Relaxed surfaces of K4ZnGa12P10 (I-43m)

Miller indices refer to the conventional cell with roughly a = 10.3 Å. A slab's termination, or an adsorbate's site, needn't be the most stable one. Unless it was free, the lattice is the bulk crystal's, which may come from another functional.

A (110) slab (24 Ga, 8 K, 20 P and 2 Zn atoms), relaxed in r2SCAN with the first 22 atoms held:
54
Lattice="8.9701 0 0 -2.99 8.4571 0 0 0 28.9741" pbc="T T F"
Ga 7.817 1.884 11.841
Ga -0.829 7.998 11.841
K 4.891 6.917 12.436
P 0.838 1.185 13.052
Ga 5.802 1.172 13.075
Ga -0.829 5.861 13.075
P 4.485 3.171 13.273
P 1.495 5.286 13.273
Ga 2.161 3.056 13.87
Zn 0 0 15.104
K 3.268 0 15.104
P 6.457 0 15.104
K -1.089 3.081 15.104
Ga 4.827 4.689 15.104
P -2.152 6.088 15.104
Ga 2.812 6.114 15.104
Ga 2.161 3.056 16.338
P 4.485 3.171 16.935
P 1.495 5.286 16.935
Ga 5.802 1.172 17.133
Ga -0.829 5.861 17.133
P 0.838 1.185 17.156
K 6.215 4.285 7.675
K 1.969 7.288 7.675
P 3.875 1.869 7.793
P 0.471 4.276 7.793
Ga 1.961 0.678 8.176
Ga -0.014 2.075 8.176
Zn 2.774 3.924 8.203
Ga 5.194 7.346 8.466
P 7.44 1.015 9.587
P -1.523 7.352 9.587
Ga 5.139 1.65 9.809
Ga -0.157 5.395 9.809
P 3.834 5.422 9.799
K 2.005 2.835 10.797
Ga 5.166 3.796 11.03
Ga 1.857 6.136 11.03
P 4.487 0.012 11.452
P -1.484 4.235 11.452
K 4.833 6.835 17.56
Ga 7.86 1.844 18.424
Ga -0.881 8.025 18.424
P 7.405 4.186 18.694
P 1.478 8.377 18.694
Ga 5.09 3.847 19.197
Ga 1.93 6.081 19.197
Ga 5.477 1.554 20.043
Ga -0.36 5.682 20.043
P 3.904 5.52 20.374
K 1.792 2.535 20.469
Ga 5.231 7.398 20.633
P 7.648 1.165 20.757
P -1.451 7.599 20.757

A (100) slab (24 Ga, 8 K, 20 P and 2 Zn atoms), relaxed in r2SCAN:
54
Lattice="10.3578 0 0 0 10.3578 0 0 0 25.9178" pbc="T T F"
P 5.179 0 7.591
K 8.276 1.6 7.872
K 2.081 8.758 7.872
P 1.485 1.383 8.921
P 8.873 8.974 8.921
Ga 3.808 0.84 9.265
Ga 5.981 4.283 9.332
Ga 4.377 6.075 9.332
Ga 6.55 9.518 9.265
Ga 1.041 3.416 9.723
Ga 9.317 6.942 9.723
Zn 0 0 10.308
P 2.485 5.17 10.365
P 7.873 5.188 10.365
P 5.117 2.47 10.472
P 5.241 7.888 10.472
Ga 6.646 0.785 11.204
Ga 9.516 3.712 11.237
Ga 0.842 6.645 11.237
Ga 3.712 9.573 11.204
P 8.918 1.433 11.811
Ga 4.282 4.255 11.801
Ga 6.076 6.103 11.801
P 1.439 8.925 11.811
K 1.936 1.756 12.373
K 8.422 8.602 12.373
P 0 5.179 12.944
P 5.179 0 12.973
K 7.115 3.423 13.545
K 3.243 6.935 13.545
Ga 9.461 0.924 14.116
P 3.739 3.746 14.107
P 6.618 6.611 14.107
Ga 0.897 9.434 14.116
Ga 4.337 1.466 14.681
Ga 1.467 4.394 14.714
Ga 8.891 5.964 14.714
Ga 6.02 8.891 14.681
P 10.296 2.709 15.446
P 0.062 7.649 15.446
P 7.664 0.009 15.552
Zn 5.179 5.179 15.61
P 2.694 10.348 15.552
Ga 6.219 1.763 16.195
Ga 4.138 8.595 16.195
Ga 0.802 0.896 16.586
Ga 9.556 9.462 16.586
Ga 8.987 4.339 16.653
Ga 1.371 6.019 16.653
P 6.664 3.796 16.997
P 3.694 6.562 16.997
K 3.098 3.579 18.046
K 7.26 6.779 18.046
P 0 5.179 18.327

A (211) slab (36 Ga, 12 K, 30 P and 3 Zn atoms), relaxed in r2SCAN with the first 29 atoms held:
81
Lattice="8.9701 0 0 0 14.6481 0 0 0 28.2456" pbc="T T F"
K 1.901 2.668 12.009
K 1.901 11.98 12.009
Ga 2.161 6.09 12.376
K 7.881 7.324 12.401
Ga 2.161 8.558 12.376
P 4.485 5.493 12.492
P 4.485 9.155 12.492
Ga 5.151 3.263 13.09
Ga 5.151 11.385 13.09
P 0.477 0 13.549
Zn 2.99 0 13.549
K 6.258 0 13.549
P 7.475 3.662 13.549
P 7.475 10.986 13.549
Ga 4.827 7.324 14.009
P 1.495 5.493 14.606
P 1.495 9.155 14.606
Ga 8.792 2.029 14.72
P 3.828 2.052 14.734
P 3.828 12.596 14.734
Ga 8.792 12.619 14.72
Ga 8.141 5.295 15.181
Ga 8.141 9.353 15.181
Ga 1.837 3.263 15.433
Ga 2.812 7.324 15.434
P 6.818 7.324 15.408
Ga 1.837 11.385 15.433
K 4.891 4.656 16.237
K 4.891 9.992 16.237
K 7.309 10.116 7.637
K 4.629 14.328 7.765
Ga 8.083 13.275 7.959
P 1.689 1.798 8.086
P 1.526 12.821 8.071
Ga 8.486 1.052 8.488
Ga 2.241 10.939 9.119
Ga 2.311 3.713 9.158
P 4.594 3.711 9.151
K 3.33 7.3 9.221
P 4.535 10.937 9.186
P 6.459 7.338 9.3
Zn 8.751 7.28 9.642
Ga 1.828 14.574 9.717
P 7.453 12.825 10.34
P 0.897 5.25 10.426
Ga 5.799 5.321 10.435
P 0.866 9.384 10.405
P 7.462 1.838 10.464
Ga 5.775 9.312 10.487
Ga 5.102 2.07 10.879
Ga 5.138 12.587 10.907
P 3.829 -0.001 11.138
Ga 7.804 4.079 11.146
Ga 7.779 10.612 11.152
Ga 8.769 14.594 11.193
K 1.806 0.011 16.337
Ga 5.158 1.244 16.621
Ga 5.153 13.387 16.616
P 7.486 1.831 16.749
P 7.483 12.829 16.73
Ga 8.082 10.591 17.349
Ga 8.049 4.074 17.374
P 3.445 7.36 17.776
P 1.45 3.737 17.862
K 0.194 7.311 17.901
Zn 5.94 7.3 17.889
P 1.494 10.848 17.861
Ga 7.939 14.646 18.233
Ga 2.966 5.319 18.792
P 6.796 9.353 18.928
P 4.516 12.634 18.905
Ga 2.228 12.778 18.87
Ga 2.193 1.854 18.989
P 4.5 1.927 18.961
P 6.881 5.305 19.004
Ga 5.748 14.601 19.319
Ga 4.999 4.186 19.43
Ga 4.735 10.234 19.389
Ga 2.506 9.056 19.497
P 0.98 14.614 19.503
K 8.857 10.605 20.892

A (321) slab (48 Ga, 16 K, 40 P and 4 Zn atoms), relaxed in r2SCAN with the first 36 atoms held:
108
Lattice="8.9701 0 0 -2.99 22.3754 0 0 0 27.3852" pbc="T T F"
Ga 7.817 1.234 11.782
P 0.838 6.586 12.1
Ga 5.802 6.566 12.083
Ga 2.161 16.061 12.25
K -1.089 22.09 12.309
Ga 1.837 11.9 12.385
P 7.475 9.989 12.625
P 4.485 15.583 12.625
Ga 7.817 7.643 13.016
Ga 5.151 9.686 13.152
P 4.485 2.397 13.317
Ga 2.161 3.006 13.316
P -1.495 13.585 13.317
P -2.513 19.179 13.317
Zn 0 19.179 13.317
K 3.268 19.179 13.317
Ga 5.151 0.095 13.483
K 7.881 4.213 13.574
Ga 2.161 5.429 13.783
Ga -0.178 11.631 13.785
P 3.828 11.635 13.759
Ga 5.151 13.671 13.919
P 7.475 0.4 14.009
P 4.485 5.993 14.009
K 1.901 8.859 14.069
P 0.838 16.94 14.093
Ga 5.802 16.965 14.084
Ga -1.153 15.618 14.551
P 0.838 20.97 14.868
Ga 5.802 20.95 14.851
Ga 5.151 8.07 15.018
K 1.901 14.099 15.077
Ga 4.827 3.909 15.154
P 1.495 1.998 15.394
P 7.475 7.592 15.394
Ga -1.153 22.027 15.784
P -1.344 18.393 7.543
K 0.246 12.875 7.614
P 3.416 12.856 7.8
Zn 5.707 12.665 8.184
Ga 5.487 18.944 8.191
P 1.558 16.387 8.311
P -1.326 22.107 8.274
Ga -0.72 16.357 8.357
P 6.842 10.613 8.562
Ga 5.499 21.349 8.651
Ga 2.947 10.931 8.904
Ga 4.927 9.607 9.328
Ga 2.75 14.594 9.288
P 6.851 14.622 9.27
K 7.874 7.66 9.375
Ga -1.041 19.944 9.409
P 4.592 1.326 9.744
Ga 2.316 1.333 9.754
P 4.418 17.958 10.005
K 3.364 4.815 10.108
Ga 2.163 7.952 10.233
Ga 4.791 15.645 10.181
Ga 2.041 17.655 10.301
P 6.476 4.833 10.55
P 1.431 10.329 10.547
Ga -0.858 11.019 10.543
P 4.431 21.574 10.704
Zn -0.201 4.73 10.941
Ga -0.78 13.452 10.998
Ga 5.805 19.634 11.013
P 0.783 19.651 10.951
K 4.999 12.512 11.066
Ga 2.063 21.735 11.076
P 4.445 8.332 11.223
P 0.882 2.561 11.287
Ga 5.836 2.647 11.285
P 1.521 13.984 11.275
K -1.178 16.84 11.441
Ga 8.115 1.755 15.937
P 0.446 11.181 16.104
Zn 2.936 11.183 16.077
P 4.501 16.763 16.109
Ga 2.18 17.384 16.086
K -1.199 18.656 16.055
P 1.464 5.723 16.236
Ga 2.682 3.757 16.289
Ga 8.138 5.563 16.256
K 6.169 11.148 16.302
Ga 5.118 14.444 16.264
P 6.824 3.694 16.543
Ga 2.111 19.847 16.601
P 4.486 20.281 16.745
P 3.798 8.952 16.82
P -1.481 14.671 16.84
Ga 1.707 7.984 17.014
K 4.813 0.883 17.31
Ga -0.543 9.081 17.289
Ga 5.488 22.261 17.508
P 3.798 12.98 17.623
K 5.063 6.24 17.801
Ga 4.961 18.272 17.933
Ga -0.504 12.647 18.024
Ga 1.725 13.845 18.158
P 1.566 16.259 18.236
Ga -0.723 16.365 18.202
P -1.301 22.096 18.26
Ga 2.705 18.223 18.924
Ga -0.667 19.99 18.904
P 1.606 20.262 18.963
K 1.94 10.592 19.126
P -1.96 18.061 19.159
K 5.135 15.179 19.492

A (110) slab (48 Ga, 16 K, 40 P and 4 Zn atoms), relaxed in r2SCAN:
108
Lattice="8.9701 0 0 -2.99 16.9142 0 0 0 30.2081" pbc="T T F"
K 0.274 4.279 7.736
P 6.91 6.575 7.731
P 3.466 4.143 7.798
K 4.646 0.967 8.024
Zn 5.752 4.571 8.1
Ga 3.071 6.388 8.111
Ga 5.027 7.789 8.143
P 1.588 1.02 9.44
Ga 5.762 11.808 9.361
P 4.626 15.807 9.4
Ga 8.264 1.072 9.497
P 1.463 7.371 9.504
Ga 2.249 9.589 9.466
P 4.572 9.631 9.457
P 6.859 2.988 9.788
Ga 2.772 3.072 9.832
Ga -0.893 6.871 9.764
K -1.179 14.349 9.815
P 0.92 11.374 9.857
Ga 2.49 15.299 10.209
K 5.006 5.637 10.793
Ga -1.273 10.858 10.843
Ga -0.777 4.713 11.005
Ga 2.204 12.982 11.007
Ga 4.81 2.349 11.058
P 7.449 8.486 11.394
P 4.531 12.671 11.377
P 4.449 0.061 11.528
P 1.513 4.258 11.473
Ga 2.087 0.486 11.771
Ga 1.813 6.612 11.833
Ga 5.123 8.975 11.759
Ga 4.846 14.993 11.773
K 7.792 1.607 12.612
K 1.712 10.074 12.663
Ga -0.247 7.314 13.044
P 3.796 7.307 13.044
Ga 5.108 11.091 13.025
P -2.169 15.726 12.989
Ga 2.153 2.593 13.073
Ga 2.799 15.679 13.084
P 7.457 5.27 13.248
P -1.524 11.607 13.209
P 1.469 13.701 13.236
P 4.479 3.2 13.285
Ga -0.858 13.824 13.84
Ga 5.132 5.442 13.891
Ga 5.777 2.341 15.104
P 0.838 2.367 15.104
Ga 7.801 3.784 15.104
K 1.864 5.397 15.104
P 0.413 8.439 15.104
Zn 2.963 8.466 15.104
K 6.207 8.554 15.104
Ga -0.279 10.835 15.104
P 3.808 10.827 15.104
Ga 1.799 12.231 15.104
K 4.938 13.773 15.104
Zn -2.979 16.877 15.104
K 0.26 16.854 15.104
P 3.467 16.88 15.104
Ga 5.132 5.442 16.317
Ga -0.858 13.824 16.368
P 4.479 3.2 16.923
P 7.457 5.27 16.96
P -1.524 11.607 17
P 1.469 13.701 16.972
Ga 2.153 2.593 17.135
Ga 2.799 15.679 17.124
Ga -0.247 7.314 17.165
P 3.796 7.307 17.164
Ga 5.108 11.091 17.183
P -2.169 15.726 17.219
K 1.712 10.074 17.545
K 7.792 1.607 17.596
Ga 2.087 0.486 18.437
Ga 1.813 6.612 18.375
Ga 5.123 8.975 18.449
Ga 4.846 14.993 18.435
P 4.449 0.061 18.68
P 1.513 4.258 18.735
P 7.449 8.486 18.815
P 4.531 12.671 18.831
Ga 4.81 2.349 19.15
Ga -0.777 4.713 19.203
Ga 2.204 12.982 19.202
K 5.006 5.637 19.415
Ga -1.273 10.858 19.365
Ga 2.49 15.299 19.999
P 6.859 2.988 20.421
Ga 2.772 3.072 20.376
Ga -0.893 6.871 20.444
P 0.92 11.374 20.351
K -1.179 14.349 20.393
Ga 8.264 1.072 20.711
P 1.463 7.371 20.704
Ga 2.249 9.589 20.742
P 1.588 1.02 20.768
P 4.572 9.631 20.751
Ga 5.762 11.808 20.847
P 4.626 15.807 20.808
Zn 5.752 4.571 22.108
Ga 3.071 6.388 22.097
Ga 5.027 7.789 22.065
K 4.646 0.967 22.184
P 3.466 4.143 22.411
K 0.274 4.279 22.473
P 6.91 6.575 22.478

A (110) slab (48 Ga, 16 K, 40 P and 4 Zn atoms), relaxed in r2SCAN:
108
Lattice="8.9701 0 0 -2.99 16.9142 0 0 0 30.2081" pbc="T T F"
K 0.271 4.272 7.712
P 6.911 6.575 7.722
P 3.462 4.145 7.786
K 4.655 0.987 8.011
Ga 3.053 6.403 8.047
Zn 5.746 4.574 8.085
Ga 5.011 7.778 8.104
P 1.594 1.022 9.433
P 4.56 9.608 9.449
P 4.63 15.811 9.419
Ga 8.268 1.081 9.502
P 1.473 7.36 9.511
Ga 2.236 9.574 9.466
Ga 5.772 11.739 9.508
P 6.86 2.987 9.778
Ga 2.773 3.077 9.82
Ga -0.888 6.869 9.752
K -1.192 14.376 9.797
P 0.918 11.374 9.856
Ga 2.484 15.302 10.2
K 4.984 5.641 10.767
Ga -1.21 10.835 10.887
Ga -0.779 4.712 10.997
Ga 2.183 12.995 11.014
Ga 4.813 2.35 11.05
P 7.446 8.477 11.393
P 4.506 12.677 11.405
P 4.446 0.06 11.526
P 1.512 4.258 11.465
Ga 2.085 0.49 11.764
Ga 1.816 6.611 11.832
Ga 5.124 8.969 11.758
Ga 4.839 15.007 11.78
K 7.79 1.619 12.616
K 1.747 10.068 12.665
Ga -0.237 7.311 13.045
P 3.8 7.304 13.045
Ga 5.114 11.081 13.03
P -2.169 15.73 12.991
Ga 2.149 2.595 13.067
Ga 2.796 15.693 13.085
P 7.46 5.273 13.246
P -1.518 11.607 13.214
P 1.468 13.71 13.243
P 4.48 3.195 13.279
Ga -0.862 13.833 13.84
Ga 5.135 5.436 13.888
Ga 5.776 2.349 15.104
P 0.839 2.371 15.104
Ga 7.803 3.789 15.104
K 1.859 5.397 15.104
P 0.418 8.441 15.104
Zn 2.973 8.461 15.104
K 6.216 8.538 15.104
Ga -0.264 10.83 15.104
P 3.815 10.829 15.104
Ga 1.803 12.234 15.104
K 4.912 13.79 15.104
Zn -2.981 16.882 15.104
K 0.257 16.873 15.104
P 3.463 16.888 15.104
Ga 5.135 5.436 16.32
Ga -0.862 13.833 16.368
P 4.48 3.195 16.929
P 7.46 5.273 16.962
P -1.518 11.607 16.995
P 1.468 13.71 16.965
Ga 2.149 2.595 17.141
Ga 2.796 15.693 17.123
Ga -0.237 7.311 17.164
P 3.8 7.304 17.163
Ga 5.114 11.081 17.178
P -2.169 15.73 17.218
K 1.747 10.068 17.544
K 7.79 1.619 17.592
Ga 2.085 0.49 18.444
Ga 1.816 6.611 18.376
Ga 5.124 8.969 18.45
Ga 4.839 15.007 18.428
P 4.446 0.06 18.682
P 1.512 4.258 18.743
P 7.446 8.477 18.815
P 4.506 12.677 18.803
Ga 4.813 2.35 19.158
Ga -0.779 4.712 19.212
Ga 2.183 12.995 19.194
Ga -1.21 10.835 19.321
K 4.984 5.641 19.441
Ga 2.484 15.302 20.008
P 6.86 2.987 20.43
Ga 2.773 3.077 20.388
P 0.918 11.374 20.352
K -1.192 14.376 20.411
Ga -0.888 6.869 20.456
Ga 8.268 1.081 20.706
P 1.473 7.36 20.697
Ga 2.236 9.574 20.742
Ga 5.772 11.739 20.701
P 1.594 1.022 20.775
P 4.56 9.608 20.759
P 4.63 15.811 20.79
Zn 5.746 4.574 22.123
Ga 5.011 7.778 22.104
K 4.655 0.987 22.197
Ga 3.053 6.403 22.161
P 3.462 4.145 22.422
K 0.271 4.272 22.496
P 6.911 6.575 22.486
